Relaxed structures: Fd-3m C(110) on Pnma SrCO3(101)

6 cells of C(110) on 1 of SrCO3(101), with [1-10] along [010]; the film is strained by +1.5% and −3.7% in the plane and +0.5% along its normal. The learned potential PET-MAD placed the film on the substrate, for up to three pairs of terminations. DFT then relaxed up to 6 Å on each side of the interface, with the rest of the substrate held and the rest of the film rigid, and the same atoms of each slab alone.

The interface (C148H12O48Sr16), relaxed in r2SCAN+rVV10:
224
Lattice="5.1074 0 0 0 10.2787 0 0 0 48" pbc="T T F"
O 2.699 10.059 7.106
O 4.949 10.053 7.111
C 3.825 0.295 7.427
Sr 1.27 1.914 7.589
O 0.164 4.204 7.934
O 2.385 4.184 7.96
O 3.827 1.422 8.088
C 1.277 4.77 8.209
Sr 1.274 8.334 8.246
O 1.282 5.925 8.817
O 3.829 7.765 8.945
Sr 3.829 5.321 9.729
C 3.829 8.764 9.75
O 1.277 1.886 10.023
O 2.717 9.292 10.13
O 4.94 9.289 10.134
Sr 3.83 1.368 10.689
C 1.278 3.012 10.656
O 2.391 3.546 11.006
O 0.164 3.553 10.994
O 2.717 6.633 11.883
O 4.944 6.63 11.888
Sr 1.277 8.806 12.217
C 3.831 7.151 12.268
O 0.158 0.875 12.754
O 2.395 0.875 12.754
Sr 1.277 4.817 13.026
O 3.831 8.241 12.959
C 1.277 1.408 13.127
O 3.831 4.31 13.809
O 1.277 2.426 13.919
C 3.831 5.328 14.601
Sr 3.831 1.919 14.702
O 1.277 8.774 14.769
O 2.712 5.861 14.974
O 4.949 5.861 14.974
Sr 3.831 8.209 15.511
C 1.277 9.864 15.46
O 0.158 0.116 15.835
O 2.395 0.116 15.835
O 2.712 3.217 16.73
O 4.949 3.217 16.73
C 3.831 3.748 17.105
Sr 1.277 5.403 17.054
O 0.158 7.751 17.591
O 2.395 7.751 17.591
O 3.831 4.838 17.796
Sr 1.277 1.415 17.864
C 1.277 8.283 17.964
O 3.831 0.907 18.646
O 1.277 9.302 18.757
C 3.831 1.925 19.438
Sr 3.831 8.794 19.539
O 1.277 5.37 19.607
O 2.712 2.458 19.811
O 4.949 2.458 19.811
C 1.278 6.452 20.301
Sr 3.828 4.814 20.412
O 0.165 6.974 20.685
O 2.394 6.981 20.669
O 2.723 10.132 21.488
O 4.957 10.106 21.524
C 3.84 0.376 21.841
Sr 1.294 2.052 21.86
O 3.847 1.506 22.475
O 2.36 4.4 22.545
O 0.123 4.372 22.601
Sr 1.293 8.257 22.722
C 1.246 4.881 22.978
O 3.805 7.708 23.464
O 1.255 5.843 23.84
C 3.843 8.823 24.135
O 2.755 9.445 24.391
O 1.302 2.196 24.506
O 4.978 9.32 24.464
Sr 3.801 5.573 24.619
Sr 3.978 1.24 24.904
C 1.57 2.988 25.446
O 2.763 3.386 25.677
O 0.491 3.474 26.089
C 0.556 4.277 27.34
C 4.366 5.07 27.323
C 1.822 5.09 27.385
C 0.526 7.622 27.413
C 3.081 7.623 27.39
C 0.526 0.82 27.507
C 3.082 0.814 27.508
C 1.805 1.49 27.524
C 3.088 4.376 27.477
C 1.804 8.285 27.489
C 4.356 8.292 27.474
C 4.362 1.499 27.556
C 1.807 2.523 28.584
C 4.367 2.534 28.589
C 0.539 3.357 28.604
C 3.085 3.352 28.587
C 4.357 5.886 28.624
C 0.527 6.71 28.644
C 3.08 6.717 28.647
C 1.805 9.274 28.614
C 4.358 9.278 28.61
C 0.528 10.095 28.593
C 3.081 10.097 28.6
C 1.802 5.895 28.652
C 0.53 0.738 29.884
C 3.084 0.739 29.886
C 1.808 1.603 29.885
C 4.362 1.606 29.889
C 0.531 4.181 29.896
C 3.083 4.188 29.906
C 1.807 5.03 29.915
C 4.36 5.03 29.902
C 0.526 7.588 29.911
C 3.085 7.59 29.908
C 1.805 8.436 29.911
C 4.36 8.439 29.908
C 1.807 2.455 31.163
C 4.361 2.455 31.163
C 0.53 3.311 31.163
C 3.084 3.311 31.163
C 1.807 5.881 31.163
C 4.361 5.881 31.163
C 0.53 6.737 31.163
C 3.084 6.737 31.163
C 1.807 9.308 31.163
C 4.361 9.308 31.163
C 0.53 10.163 31.163
C 3.084 10.163 31.163
C 0.53 0.742 32.428
C 3.084 0.742 32.428
C 1.807 1.598 32.428
C 4.361 1.598 32.428
C 0.53 4.168 32.428
C 3.084 4.168 32.428
C 1.807 5.024 32.428
C 4.361 5.024 32.428
C 0.53 7.595 32.428
C 3.084 7.595 32.428
C 1.807 8.45 32.428
C 4.361 8.45 32.428
C 1.807 2.455 33.693
C 4.361 2.455 33.693
C 0.53 3.311 33.693
C 3.084 3.311 33.693
C 1.807 5.881 33.693
C 4.361 5.881 33.693
C 0.53 6.737 33.693
C 3.084 6.737 33.693
C 1.807 9.308 33.693
C 4.361 9.308 33.693
C 0.53 10.163 33.693
C 3.084 10.163 33.693
C 0.53 0.742 34.958
C 3.084 0.742 34.958
C 1.807 1.598 34.959
C 4.361 1.598 34.959
C 0.53 4.168 34.958
C 3.084 4.168 34.958
C 1.807 5.024 34.959
C 4.361 5.024 34.959
C 0.53 7.595 34.958
C 3.084 7.595 34.958
C 1.807 8.45 34.959
C 4.361 8.45 34.959
C 1.807 2.455 36.223
C 4.361 2.455 36.223
C 0.53 3.311 36.224
C 3.084 3.311 36.224
C 1.807 5.881 36.223
C 4.361 5.881 36.223
C 0.53 6.737 36.224
C 3.084 6.737 36.224
C 1.807 9.308 36.223
C 4.361 9.308 36.223
C 0.53 10.163 36.224
C 3.084 10.163 36.224
C 0.53 0.743 37.483
C 3.083 0.743 37.483
C 1.807 1.599 37.483
C 4.36 1.599 37.483
C 0.53 4.169 37.483
C 3.083 4.169 37.483
C 1.807 5.025 37.483
C 4.36 5.025 37.483
C 0.53 7.595 37.483
C 3.083 7.595 37.483
C 1.807 8.451 37.483
C 4.36 8.451 37.483
C 1.807 2.457 38.744
C 4.361 2.457 38.744
C 0.53 3.31 38.745
C 3.084 3.31 38.745
C 1.807 5.883 38.744
C 4.361 5.883 38.744
C 0.53 6.737 38.745
C 3.084 6.737 38.745
C 1.807 9.31 38.744
C 4.361 9.31 38.744
C 0.53 10.163 38.745
C 3.084 10.163 38.745
C 0.53 0.756 39.989
C 3.084 0.756 39.989
C 1.807 1.586 39.988
C 4.361 1.586 39.988
C 0.53 4.182 39.989
C 3.084 4.182 39.989
C 1.807 5.013 39.988
C 4.361 5.013 39.988
C 0.53 7.608 39.989
C 3.084 7.608 39.989
C 1.807 8.439 39.988
C 4.361 8.439 39.988
H 0.528 0.143 40.888
H 3.082 0.143 40.888
H 1.806 2.203 40.884
H 4.36 2.203 40.884
H 0.528 3.57 40.888
H 3.082 3.57 40.888
H 1.806 5.629 40.884
H 4.36 5.629 40.884
H 0.528 6.996 40.888
H 3.082 6.996 40.888
H 1.806 9.055 40.884
H 4.36 9.055 40.884
